Relaxed point defects in PbCu2O2 (C2/c)

Each is one defect in a periodic cell, named by the atoms that it adds and removes. Nearby atoms may have rearranged, and its site needn't be the most stable one. Unless it was free, the lattice is the bulk crystal's, which may come from another functional.

N in place of one O atom (Cu24NO23Pb12, charge -1), loosely relaxed in r2SCAN:
60
Lattice="8.1448 4.173 4.3996 -4.0424 8.3459 4.4496 -4.0424 -8.3459 4.4496" pbc="T T T"
O 0.547 -0.58 1.291
Cu -2.019 -4.158 2.224
Cu 0.002 -2.089 2.214
Cu -2.021 4.165 2.225
O -0.534 4.749 3.149
Pb 1.016 3.106 3.314
Pb -3.063 -1.092 3.499
O -1.451 0.568 3.475
Cu -4.04 -4.153 4.447
Cu 2.034 -2.056 4.423
Cu 0.031 0.019 4.427
Cu -1.99 2.064 4.428
Cu 4.092 4.187 4.399
Cu 2.044 6.259 4.43
Cu -2.031 -6.235 4.468
Cu -4.04 4.137 4.451
O 5.6 3.601 5.262
O -2.555 -4.719 5.387
O 1.52 -0.545 5.362
O -2.538 3.572 5.366
O 1.51 7.765 5.367
Pb 3.091 1.113 5.539
Pb -1.002 5.242 5.524
Pb 7.115 5.226 5.521
Pb -0.971 -3.092 5.564
Pb -4.99 1.029 5.576
O 0.578 -4.772 5.732
N -3.473 -0.585 5.719
O 4.623 -0.538 5.701
O 0.555 3.595 5.723
Cu 4.107 -2.057 6.625
Cu -2.005 -0.002 6.645
Cu 2.052 4.174 6.633
Cu 4.093 6.247 6.601
Cu -4.024 -2.064 6.66
Cu 0.031 2.09 6.667
Cu -2.001 8.337 6.662
Cu 0.033 10.414 6.662
O 3.546 4.75 7.53
O -0.5 0.578 7.592
O -4.565 4.746 7.598
O -0.512 8.911 7.594
Pb 1.057 -1.062 7.743
Pb -3.019 3.098 7.768
Pb 1.055 7.251 7.78
O -1.46 -3.596 7.948
O 2.606 0.594 7.93
O -1.48 4.776 7.939
O 2.621 8.896 7.922
O -5.535 0.602 8.004
Cu 2.1 10.432 8.814
Cu -4.025 -0.001 8.887
Cu 2.043 2.096 8.866
Cu 0.002 4.192 8.87
O 1.481 3.6 9.789
Pb -0.973 1.063 9.974
O 0.593 -0.578 10.144
Cu -1.969 4.177 11.087
O -0.47 4.771 11.989
Pb 1.082 3.119 12.172

N in place of one O atom (Cu24NO23Pb12, charge +1), loosely relaxed in r2SCAN:
60
Lattice="8.1448 4.173 4.3996 -4.0424 8.3459 4.4496 -4.0424 -8.3459 4.4496" pbc="T T T"
O 0.532 -0.564 1.326
Cu 2.007 0.052 2.237
Cu -0.006 -2.066 2.263
Cu 4.089 2.16 2.274
O 3.505 0.636 3.137
O -0.596 4.619 3.06
O -0.554 -3.574 3.181
Pb 1.04 3.073 3.347
O -1.468 0.609 3.523
Cu 0.016 0.024 4.446
Cu 6.1 2.105 4.415
Cu -3.965 -4.182 4.471
Cu -2.039 2.071 4.496
Cu 4.055 4.171 4.462
Cu 2.049 6.239 4.533
O 1.509 -0.579 5.347
O 1.388 7.791 5.293
O -2.493 -4.797 5.404
O -2.6 3.586 5.392
O 5.55 3.589 5.391
Pb 3.066 1.084 5.547
Pb -1.036 5.248 5.512
Pb 7.146 5.258 5.494
Pb -0.982 -3.094 5.582
O 4.624 -0.552 5.709
O 0.565 3.662 5.712
O 0.607 -4.703 5.767
N -3.583 -0.498 6.202
Cu -4.117 -2.226 6.528
Cu -1.841 0.06 6.451
Cu 6.101 0.039 6.647
Cu 0.086 2.141 6.644
Cu 2.061 4.206 6.646
Cu 3.995 6.221 6.58
Cu 6.009 8.241 6.62
O -0.408 0.603 7.518
O 3.553 4.738 7.595
Pb 5.139 3.121 7.693
Pb 1.005 7.316 7.738
Pb -7.029 -1.073 7.814
Pb 1.104 -1.066 7.751
Pb -3.04 3.128 7.79
O -1.464 4.778 7.893
O 2.597 8.958 7.908
O -1.468 -3.58 7.986
O 2.678 0.571 7.964
Cu -3.629 -0.293 8.109
O -5.397 0.529 8.058
Cu -0.004 4.166 8.848
Cu -1.985 6.281 8.84
Cu 4.07 8.353 8.846
Cu 2.089 2.065 8.888
Cu -5.945 2.007 9.003
O 1.461 3.554 9.793
Pb -1.044 1.072 9.953
Pb 2.992 5.263 9.972
O 0.475 -0.611 10.114
Cu -1.921 4.216 11.101
Cu 0.089 6.273 11.092
O -0.425 4.765 12.034

N in place of one O atom (Cu24NO23Pb12, atomic moments summing to 0.9 μB), relaxed in r2SCAN:
60
Lattice="8.1448 4.173 4.3996 -4.0424 8.3459 4.4496 -4.0424 -8.3459 4.4496" pbc="T T T"
O 0.527 -0.563 1.327
Cu -2.035 -4.14 2.24
Cu 2.009 0.042 2.242
Cu -0.015 -2.06 2.269
Cu 4.089 2.154 2.274
O -0.589 4.616 3.085
O -0.555 -3.571 3.185
Pb 1.045 3.072 3.339
Pb -3.033 -1.04 3.404
O -1.467 0.614 3.528
Cu 0.026 0.022 4.44
Cu 6.1 2.08 4.439
Cu -3.975 -4.181 4.475
Cu -2.037 2.094 4.483
Cu 4.07 4.141 4.474
Cu 2.047 6.223 4.506
O 1.526 -0.572 5.343
O 1.4 7.779 5.284
O -2.501 -4.786 5.409
O -2.596 3.604 5.393
O 5.556 3.561 5.416
Pb 3.083 1.089 5.544
Pb 7.114 5.241 5.517
Pb -1.027 5.255 5.494
Pb -0.983 -3.097 5.594
O 4.629 -0.551 5.702
O 0.572 3.667 5.705
O 0.599 -4.715 5.755
N -3.569 -0.505 6.122
Cu -1.852 0.064 6.502
Cu 2.102 -4.141 6.65
Cu -4.111 -2.22 6.552
Cu 0.101 2.152 6.649
Cu 2.065 4.211 6.644
Cu 4.03 6.239 6.597
Cu 6.022 8.265 6.619
O -0.388 0.61 7.525
O 3.552 4.752 7.591
O -0.528 8.97 7.583
Pb 1.108 -1.064 7.744
Pb 1.015 7.303 7.716
Pb -7.05 -1.061 7.803
Pb -3.04 3.131 7.782
O -1.461 4.776 7.892
O 2.593 8.947 7.904
O -1.445 -3.603 7.982
O -5.468 0.541 8.028
O 2.679 0.574 7.954
Cu -3.678 -0.296 8.105
Cu -0.002 4.163 8.845
Cu -1.978 6.284 8.832
Cu 4.069 8.35 8.844
Cu 2.092 2.065 8.889
Cu -5.964 2.03 8.98
O 1.463 3.557 9.789
Pb -1.049 1.061 9.936
Pb 3.018 5.246 9.988
O 0.493 -0.595 10.112
Cu 0.079 6.28 11.089
O -0.453 4.773 12.029
